Relaxed surfaces of Tl2Ca2O5 (Cmcm)

Miller indices refer to the conventional cell with roughly a = 3.4 Å, b = 11.2 Å, c = 13.4 Å. A slab's termination, or an adsorbate's site, needn't be the most stable one. Unless it was free, the lattice is the bulk crystal's, which may come from another functional.

A (001) slab (4 Ca, 10 O and 4 Tl atoms), relaxed in r2SCAN with the first 8 atoms held:
18
Lattice="3.2779 0 0 1.6389 5.4852 0 0 0 27.5761" pbc="T T F"
Tl 3.278 2.875 11.175
O 1.639 4.405 11.59
Ca 1.639 0.086 13.055
O 3.278 1.709 13.055
O 1.639 4.405 14.521
Tl 3.278 2.875 14.936
O 1.639 1.555 15.886
Ca 0 0 16.561
O 3.278 1.291 7.525
Tl 1.639 2.536 8.046
O 3.278 3.918 8.891
Ca 1.639 5.478 9.491
O 1.639 1.517 10.253
O 3.278 3.971 17.267
Tl 1.639 2.559 18.235
O 3.278 1.004 18.64
Ca 3.278 5.081 19.67
O 1.639 3.713 20.003
